Relaxed surfaces of GeO2 (P42/mnm)

Miller indices refer to the conventional cell with roughly a = 4.4 Å, c = 2.9 Å. A slab's termination, or an adsorbate's site, needn't be the most stable one. Unless it was free, the lattice is the bulk crystal's, which may come from another functional.

A (100) slab (4 Ge and 8 O atoms), relaxed in r2SCAN:
12
Lattice="2.8701 0 0 0 4.4106 0 0 0 22.2271" pbc="T T F"
O 0 2.877 6.839
Ge 1.435 2.347 7.807
O 0 1.262 8.575
O 1.435 3.546 9.198
Ge 0 0.064 10.006
O 1.435 0.931 10.843
O 0 3.136 11.384
Ge 1.435 2.269 12.222
O 0 1.341 13.029
O 1.435 3.467 13.653
Ge 0 0.142 14.42
O 1.435 0.672 15.388

A (100) slab with OH added as an adsorbate (8 Ge, 1 H and 17 O atoms, net moment 1 μB), relaxed in r2SCAN with the first 14 atoms held:
26
Lattice="2.8701 4.4106 0 -2.8701 4.4106 0 0 0 22.2271" pbc="T T F"
O 0 2.877 5.589
O 0 7.287 5.589
Ge -1.435 2.347 6.557
Ge 1.435 2.347 6.557
O 0 1.262 7.325
O 0 5.673 7.325
O -1.435 3.546 7.948
O 1.435 3.546 7.948
Ge 0 0.064 8.756
Ge 0 4.474 8.756
O -1.435 5.341 9.593
O 1.435 5.341 9.593
O 0 3.136 10.134
O 0 7.547 10.134
Ge -1.421 2.272 10.976
Ge 1.419 2.261 10.967
O -0.003 1.331 11.807
O -0.008 5.793 11.768
O -1.406 3.527 12.366
O 1.41 3.478 12.413
Ge 0.002 4.559 13.092
Ge -0.036 0.057 13.268
O -1.401 5.164 14.129
O 1.366 5.237 14.057
H 0.795 6.901 14.521
O 0.247 7.704 14.727

A (100) slab with OH added as an adsorbate (8 Ge, 1 H and 17 O atoms, net moment 1 μB), relaxed in r2SCAN with the first 14 atoms held:
26
Lattice="2.8701 4.4106 0 -2.8701 4.4106 0 0 0 22.2271" pbc="T T F"
O 0 2.877 5.589
O 0 7.287 5.589
Ge -1.435 2.347 6.557
Ge 1.435 2.347 6.557
O 0 1.262 7.325
O 0 5.673 7.325
O -1.435 3.546 7.948
O 1.435 3.546 7.948
Ge 0 0.064 8.756
Ge 0 4.474 8.756
O -1.435 5.341 9.593
O 1.435 5.341 9.593
O 0 3.136 10.134
O 0 7.547 10.134
Ge -1.42 2.254 10.968
Ge 1.423 2.254 10.964
O 0 1.245 11.774
O -0.005 5.831 11.837
O 1.14 3.376 12.471
O -1.088 3.311 12.563
Ge -0.055 4.753 13.414
Ge -0.063 1.846 13.574
O 1.39 5.437 14.198
O -1.452 5.524 14.183
O -0.011 3.312 14.752
H 0.841 3.35 15.211

A (100) slab (8 Ge and 16 O atoms), relaxed in HSE06+D4 with the first 14 atoms held:
24
Lattice="2.8701 4.4106 0 -2.8701 4.4106 0 0 0 22.2271" pbc="T T F"
O 0 2.877 5.589
O 0 7.287 5.589
Ge -1.435 2.347 6.557
Ge 1.435 2.347 6.557
O 0 1.262 7.325
O 0 5.673 7.325
O -1.435 3.546 7.948
O 1.435 3.546 7.948
Ge 0 0.064 8.756
Ge 0 4.474 8.756
O -1.435 5.341 9.593
O 1.435 5.341 9.593
O 0 3.136 10.134
O 0 7.547 10.134
Ge -1.435 2.271 10.957
Ge 1.435 2.271 10.957
O 0 1.344 11.756
O 0 5.754 11.756
O -1.435 3.469 12.376
O 1.435 3.469 12.376
Ge 0 0.141 13.134
Ge 0 4.551 13.134
O -1.435 5.075 14.093
O 1.435 5.075 14.093

A (100) slab with OH added as an adsorbate (8 Ge, 1 H and 17 O atoms, net moment 1 μB), relaxed in HSE06+D4 with the first 14 atoms held:
26
Lattice="2.8701 4.4106 0 -2.8701 4.4106 0 0 0 22.2271" pbc="T T F"
O 0 2.877 5.589
O 0 7.287 5.589
Ge -1.435 2.347 6.557
Ge 1.435 2.347 6.557
O 0 1.262 7.325
O 0 5.673 7.325
O -1.435 3.546 7.948
O 1.435 3.546 7.948
Ge 0 0.064 8.756
Ge 0 4.474 8.756
O -1.435 5.341 9.593
O 1.435 5.341 9.593
O 0 3.136 10.134
O 0 7.547 10.134
Ge -1.422 2.271 10.961
Ge 1.419 2.262 10.954
O -0.009 5.797 11.749
O -0.001 1.336 11.787
O -1.406 3.527 12.332
O 1.409 3.482 12.387
Ge -0.001 4.556 13.058
Ge -0.035 0.06 13.226
O 1.367 5.232 14.014
O -1.403 5.13 14.097
H 0.825 6.9 14.473
O 0.269 7.696 14.683
